Relaxed crystal structures

Li2SrSnO4 (I-42m), relaxed in r2SCAN:
{"group": "I-42m", "cell": {"a": 5.419, "c": 6.913}, "sites": [["Li", "4d", 0, 0.5, 0.25], ["Sr", "2a", 0, 0, 0], ["Sn", "2b", 0, 0, 0.5], ["O", "8i", 0.2095, 0.2095, 0.336]]}

Li2MnGeO4 (Pmn21), relaxed in r2SCAN:
{"group": "Pmn2_1", "cell": {"a": 6.444, "b": 5.441, "c": 5.055}, "sites": [["Li", "4b", 0.2497, 0.3308, 0.98], ["Mn", "2a", 0.5, 0.8228, 0.978], ["Ge", "2a", 0, 0.8235, -0.0138], ["O", "4b", 0.2233, 0.6727, 0.8681], ["O", "2a", 0, 0.1343, 0.8835], ["O", "2a", 0.5, 0.1792, 0.835]]}

Li2CaCoO4 (I-42m), relaxed in r2SCAN:
{"group": "I-42m", "cell": {"a": 5.158, "c": 6.515}, "sites": [["Li", "4d", 0, 0.5, 0.25], ["Ca", "2a", 0, 0, 0], ["Co", "2b", 0, 0, 0.5], ["O", "8i", 0.2048, 0.2048, 0.3469]]}

Li2FeAlO4 (Pmn21), relaxed in r2SCAN:
{"group": "Pmn2_1", "cell": {"a": 6.182, "b": 5.462, "c": 4.948}, "sites": [["Li", "4b", 0.2495, 0.3338, 0.98], ["Fe", "2a", 0.5, 0.8335, 0.9834], ["Al", "2a", 0, 0.8306, 0.986], ["O", "4b", 0.2388, 0.6792, 0.8804], ["O", "2a", 0, 0.1356, 0.863], ["O", "2a", 0.5, 0.1542, 0.8437]]}

Li2FeGaO4 (Pmn21), relaxed in r2SCAN:
{"group": "Pmn2_1", "cell": {"a": 6.268, "b": 5.504, "c": 5.013}, "sites": [["Li", "4b", 0.2498, 0.3341, 0.98], ["Fe", "2a", 0.5, 0.8312, 0.983], ["Ga", "2a", 0, 0.8305, 0.9843], ["O", "4b", 0.2462, 0.675, 0.8734], ["O", "2a", 0, 0.1477, 0.8581], ["O", "2a", 0.5, 0.1533, 0.8543]]}

Li2CoGeO4 (Pc), relaxed in r2SCAN:
{"group": "Pn", "cell": {"a": 6.331, "b": 5.446, "c": 5.017, "beta": 90.08}, "sites": [["Li", "2a", 0.5, 0.8364, 0.995], ["Li", "2a", 0.7512, 0.3284, 0.9956], ["Co", "2a", 0.2453, 0.3344, 0.997], ["Ge", "2a", 0.0002, 0.8319, 0.0015], ["O", "2a", 0.2292, 0.6796, 0.8871], ["O", "2a", 0.7712, 0.6773, 0.891], ["O", "2a", -0.0002, 0.1376, 0.8873], ["O", "2a", 0.4994, 0.175, 0.8531]]}

Li2CoGeO4 (Pmn21), relaxed in r2SCAN:
{"group": "Pmn2_1", "cell": {"a": 6.264, "b": 5.468, "c": 5.008}, "sites": [["Li", "4b", 0.2488, 0.3337, 0.98], ["Co", "2a", 0.5, 0.8327, 0.981], ["Ge", "2a", 0, 0.8289, -0.0141], ["O", "4b", 0.2299, 0.6749, 0.8715], ["O", "2a", 0, 0.1359, 0.8763], ["O", "2a", 0.5, 0.1696, 0.8382]]}

Li2CuGeO4 (I-42m), relaxed in r2SCAN:
{"group": "I-42m", "cell": {"a": 4.505, "c": 8.344}, "sites": [["Li", "4d", 0, 0.5, 0.25], ["Cu", "2a", 0, 0, 0], ["Ge", "2b", 0, 0, 0.5], ["O", "8i", 0.2308, 0.2308, 0.3843]]}

Li2CuGeO4 (P4/nmm), relaxed in r2SCAN:
{"group": "P4/nmm", "origin": 2, "cell": {"a": 6.647, "c": 4.199}, "sites": [["Li", "4e", 0, 0, 0.5], ["Cu", "2c", 0.25, 0.25, 0.1663], ["Ge", "2a", 0.75, 0.25, 0], ["O", "8i", 0.25, 0.5351, 0.2445]]}

Li2NiCoO4 (P-1), relaxed in r2SCAN:
{"group": "P-1", "cell": {"a": 5.698, "b": 5.687, "c": 5.652, "alpha": 60.15, "beta": 59.53, "gamma": 59.64}, "sites": [["Li", "1g", 0, 0.5, 0.5], ["Li", "1f", 0.5, 0, 0.5], ["Li", "1b", 0, 0, 0.5], ["Li", "1e", 0.5, 0.5, 0], ["Ni", "1a", 0, 0, 0], ["Ni", "1d", 0.5, 0, 0], ["Co", "1h", 0.5, 0.5, 0.5], ["Co", "1c", 0, 0.5, 0], ["O", "2i", 0.7608, 0.2735, 0.2398], ["O", "2i", 0.2735, 0.7579, 0.2413], ["O", "2i", 0.2398, 0.2761, 0.7449], ["O", "2i", 0.2447, 0.2536, 0.2169]]}

Li4Ni2CoAlO8 (P-1), relaxed in r2SCAN:
{"group": "P-1", "cell": {"a": 5.78, "b": 5.769, "c": 5.567, "alpha": 61.5, "beta": 61.26, "gamma": 57.16}, "sites": [["Li", "1g", 0, 0.5, 0.5], ["Li", "1f", 0.5, 0, 0.5], ["Li", "1b", 0, 0, 0.5], ["Li", "1e", 0.5, 0.5, 0], ["Ni", "1a", 0, 0, 0], ["Ni", "1d", 0.5, 0, 0], ["Co", "1h", 0.5, 0.5, 0.5], ["Al", "1c", 0, 0.5, 0], ["O", "2i", 0.7653, 0.2844, 0.2365], ["O", "2i", 0.2886, 0.7674, 0.2343], ["O", "2i", 0.2412, 0.2333, 0.7819], ["O", "2i", 0.2488, 0.2536, 0.231]]}

Li2NiAlO4 (Imma), relaxed in r2SCAN:
{"group": "Imma", "cell": {"a": 5.566, "b": 8.157, "c": 5.619}, "sites": [["Li", "4a", 0, 0, 0], ["Li", "4c", 0.25, 0.25, 0.25], ["Ni", "4b", 0, 0, 0.5], ["Al", "4d", 0.25, 0.25, 0.75], ["O", "4e", 0, 0.25, 0.5151], ["O", "4e", 0, 0.25, 0.9737], ["O", "8g", 0.25, 0.5173, 0.25]]}

Li2AgGeO4 (P4/nmm), relaxed in r2SCAN:
{"group": "P4/nmm", "origin": 2, "cell": {"a": 7.017, "c": 3.972}, "sites": [["Li", "4e", 0, 0, 0.5], ["Ag", "2c", 0.25, 0.25, 0.1227], ["Ge", "2a", 0.75, 0.25, 0], ["O", "8i", 0.25, 0.5432, 0.2525]]}

Li2CaCrO4 (I-42m), relaxed in r2SCAN:
{"group": "I-42m", "cell": {"a": 5.148, "c": 6.507}, "sites": [["Li", "4d", 0, 0.5, 0.25], ["Ca", "2a", 0, 0, 0], ["Cr", "2b", 0, 0, 0.5], ["O", "8i", 0.2027, 0.2027, 0.3485]]}

Li2FeAlO4 (I-42m), relaxed in r2SCAN:
{"group": "I-42m", "cell": {"a": 4.337, "c": 8.832}, "sites": [["Li", "4d", 0, 0.5, 0.25], ["Fe", "2a", 0, 0, 0], ["Al", "2b", 0, 0, 0.5], ["O", "8i", 0.2388, 0.2388, 0.3864]]}

Li2FeGaO4 (I-42m), relaxed in r2SCAN:
{"group": "I-42m", "cell": {"a": 4.399, "c": 8.89}, "sites": [["Li", "4d", 0, 0.5, 0.25], ["Fe", "2a", 0, 0, 0], ["Ga", "2b", 0, 0, 0.5], ["O", "8i", 0.2469, 0.2469, 0.3826]]}

Li2FeGaO4 (I-42m), relaxed in HSE06:
{"group": "I-42m", "cell": {"a": 4.406, "c": 8.905}, "sites": [["Li", "4d", 0, 0.5, 0.25], ["Fe", "2a", 0, 0, 0], ["Ga", "2b", 0, 0, 0.5], ["O", "8i", 0.2472, 0.2472, 0.3835]]}
